Relaxed structures: P63/mmc Nd(0001) on F-43m AlAs(110)

13 cells of Nd(0001) on 7 of AlAs(110), with [5-4-10] along [1-11]; the film is strained by +3.3% and +0.3% in the plane and −2.3% along its normal. The learned potential PET-MAD placed the film on the substrate, for up to three pairs of terminations. DFT then relaxed up to 6 Å on each side of the interface, with the rest of the substrate held and the rest of the film rigid, and the same atoms of each slab alone.

The interface (Al63As63Nd52), relaxed in r2SCAN+rVV10:
178
Lattice="-8.0146 5.6672 0 -12.0219 -11.3344 0 0 0 40.32" pbc="T T F"
As -14.03 -7.254 6.565
As -10.022 -7.254 6.565
As -14.03 -1.587 6.565
As -10.022 -1.587 6.565
As -6.015 -1.587 6.565
As -2.008 -1.587 6.565
As -6.015 4.08 6.565
Al -16.033 -6.096 7.245
Al -12.025 -6.096 7.245
Al -8.018 -6.096 7.245
Al -12.025 -0.429 7.245
Al -8.018 -0.429 7.245
Al -4.011 -0.429 7.245
Al -8.018 5.238 7.245
Al -14.025 -8.486 8.687
Al -10.018 -8.486 8.687
Al -14.025 -2.819 8.687
Al -10.018 -2.819 8.687
Al -6.01 -2.819 8.687
Al -10.018 2.849 8.687
Al -6.01 2.849 8.687
As -12.023 -9.909 8.801
As -16.03 -4.242 8.801
As -12.023 -4.242 8.801
As -8.015 -4.242 8.801
As -12.023 1.425 8.801
As -8.015 1.426 8.801
As -4.008 1.426 8.801
As -14.025 -7.112 10.764
As -10.017 -7.112 10.764
Al -16.028 -5.682 10.804
Al -12.02 -5.682 10.804
Al -8.013 -5.682 10.804
As -14.025 -1.445 10.764
As -10.017 -1.445 10.764
As -6.01 -1.445 10.764
As -2.003 -1.445 10.764
Al -12.02 -0.015 10.804
Al -8.013 -0.015 10.804
Al -4.006 -0.015 10.804
As -6.01 4.222 10.764
Al -8.013 5.652 10.804
As -12.022 -9.918 12.786
Al -14.026 -8.501 12.786
Al -10.018 -8.501 12.786
As -16.029 -4.25 12.786
As -12.022 -4.25 12.786
As -8.015 -4.25 12.786
Al -14.026 -2.834 12.786
Al -10.018 -2.834 12.786
Al -6.011 -2.834 12.786
As -12.022 1.417 12.786
As -8.015 1.417 12.786
As -4.007 1.417 12.786
Al -10.018 2.834 12.786
Al -6.011 2.834 12.786
As -14.026 -7.084 14.79
As -10.018 -7.084 14.79
Al -16.029 -5.667 14.79
Al -12.022 -5.667 14.79
Al -8.015 -5.667 14.79
As -14.026 -1.417 14.79
As -10.018 -1.417 14.79
As -6.011 -1.417 14.79
As -2.004 -1.417 14.79
Al -12.022 0 14.79
Al -8.015 0 14.79
Al -4.007 0 14.79
Al 0 0 14.79
As -6.011 4.25 14.79
As -12.022 -9.918 16.794
Al -14.026 -8.501 16.794
Al -10.018 -8.501 16.794
As -16.029 -4.25 16.794
As -12.022 -4.25 16.794
As -8.015 -4.25 16.794
Al -14.026 -2.834 16.794
Al -10.018 -2.834 16.794
Al -6.011 -2.834 16.794
As -12.022 1.417 16.794
As -8.015 1.417 16.794
As -4.007 1.417 16.794
Al -10.018 2.834 16.794
Al -6.011 2.834 16.794
Al -12.047 -0.032 18.722
As -14.04 -7.114 18.838
As -10.073 -7.089 18.815
Al -19.994 -5.67 18.822
Al -16.023 -5.665 18.809
Al -8.079 -5.672 18.777
Al -12.061 -5.647 18.82
As -14.071 -1.387 18.768
As -10.02 -1.378 18.753
As -5.99 -1.395 18.778
As -1.955 -1.422 18.819
Al -7.99 -0.014 18.769
Al -3.966 -0.009 18.817
As -5.977 4.219 18.833
As -12.044 1.463 20.613
As -8.109 -4.197 20.72
Al -6.066 -2.861 20.725
Al -10.034 -8.482 20.844
As -16.037 -4.207 20.795
As -12.074 -4.141 20.779
Al -14.087 -2.725 20.804
Al -10.069 -2.73 20.769
As -7.935 1.32 20.816
Al -9.949 2.73 20.757
Al -5.944 2.748 20.82
As -12.007 -9.974 20.903
Al -14.009 -8.55 20.852
As -3.955 1.274 20.949
Al -12.17 0.136 22.611
As -17.908 -7.139 22.803
As -13.983 -7.03 22.797
As -10.057 -7.004 22.831
As -14.195 -1.264 22.809
As -10.13 -1.28 22.772
Al -15.992 -5.451 22.915
Al -12.029 -5.356 22.904
Al -8.197 -5.306 22.901
Al -3.925 -0.341 22.925
Al -7.871 0.003 22.924
Al -8.051 5.553 22.929
As -6.059 -1.869 22.95
As -9.9 3.755 22.958
Nd -3.823 2.529 24.427
Nd -11.988 -8.594 24.531
Nd -16.007 -2.62 24.792
Nd -10.374 1.157 24.836
Nd -12.204 -2.341 24.911
Nd -7.411 2.583 24.862
Nd -5.913 -4.495 24.996
Nd -8.579 -2.458 24.971
Nd -17.984 -5.629 25.411
Nd -13.973 -5.546 25.411
Nd -10.215 -5.442 25.474
Nd -5.652 -0.524 25.502
Nd -1.882 -0.41 25.472
Nd -12.354 0.088 27.86
Nd -13.469 -9.545 27.977
Nd -9.811 -9.15 27.988
Nd -15.776 -6.718 28.039
Nd -8.02 -5.781 28.002
Nd -14.115 -3.171 28.009
Nd -3.116 -2.18 28.019
Nd -8.727 0.554 27.989
Nd -5.073 1.359 28.02
Nd -10.452 -2.896 28.06
Nd -7.436 4.205 28.107
Nd -6.673 -2.5 28.165
Nd -12.021 -6.262 28.278
Nd -11.541 -10.665 31.016
Nd -13.698 -7.613 31.016
Nd -9.999 -7.177 31.016
Nd -15.856 -4.561 31.016
Nd -12.157 -4.125 31.016
Nd -8.458 -3.69 31.016
Nd -4.759 -3.253 31.016
Nd -14.315 -1.074 31.016
Nd -10.616 -0.638 31.016
Nd -6.917 -0.202 31.016
Nd -3.218 0.234 31.016
Nd -9.075 2.85 31.016
Nd -5.376 3.286 31.016
Nd -13.46 -9.781 33.776
Nd -15.618 -6.73 33.776
Nd -11.919 -6.294 33.776
Nd -8.22 -5.858 33.776
Nd -17.776 -3.678 33.776
Nd -14.077 -3.242 33.776
Nd -10.378 -2.806 33.776
Nd -6.679 -2.37 33.776
Nd -2.98 -1.934 33.776
Nd -12.536 0.245 33.776
Nd -8.836 0.681 33.776
Nd -5.137 1.117 33.776
Nd -7.295 4.169 33.776

The strained slab of P63/mmc Nd(0001) alone (Nd52), relaxed in r2SCAN+rVV10:
52
Lattice="-8.0146 5.6672 0 -12.0219 -11.3344 0 0 0 22.4" pbc="T T F"
Nd -15.413 -8.722 7.077
Nd -11.707 -8.271 7.105
Nd -17.587 -5.678 7.115
Nd -13.886 -5.231 7.1
Nd -10.176 -4.785 7.109
Nd -6.494 -4.357 7.097
Nd -16.028 -2.18 7.066
Nd -12.33 -1.743 7.126
Nd -8.636 -1.321 7.106
Nd -4.939 -0.869 7.093
Nd -1.234 -0.436 7.15
Nd -10.793 1.759 7.105
Nd -7.097 2.199 7.063
Nd -8.79 0.872 9.848
Nd -5.09 1.307 9.844
Nd -13.41 -9.586 9.862
Nd -9.722 -9.16 9.862
Nd -15.577 -6.538 9.854
Nd -11.881 -6.101 9.852
Nd -8.178 -5.665 9.862
Nd -14.031 -3.051 9.859
Nd -10.331 -2.616 9.88
Nd -6.638 -2.185 9.856
Nd -2.946 -1.747 9.872
Nd -12.492 0.439 9.855
Nd -7.251 4.351 9.879
Nd -11.383 -10.495 12.85
Nd -13.541 -7.443 12.85
Nd -9.842 -7.008 12.85
Nd -15.699 -4.392 12.85
Nd -12 -3.956 12.85
Nd -8.301 -3.52 12.85
Nd -4.602 -3.084 12.85
Nd -14.158 -0.904 12.85
Nd -10.458 -0.468 12.85
Nd -6.759 -0.032 12.85
Nd -3.06 0.404 12.85
Nd -8.917 3.019 12.85
Nd -5.218 3.455 12.85
Nd -13.303 -9.612 15.61
Nd -15.461 -6.56 15.61
Nd -11.762 -6.124 15.61
Nd -8.063 -5.688 15.61
Nd -17.619 -3.509 15.61
Nd -13.919 -3.073 15.61
Nd -10.22 -2.637 15.61
Nd -6.521 -2.201 15.61
Nd -2.822 -1.765 15.61
Nd -12.378 0.415 15.61
Nd -8.679 0.851 15.61
Nd -4.98 1.287 15.61
Nd -7.138 4.338 15.61
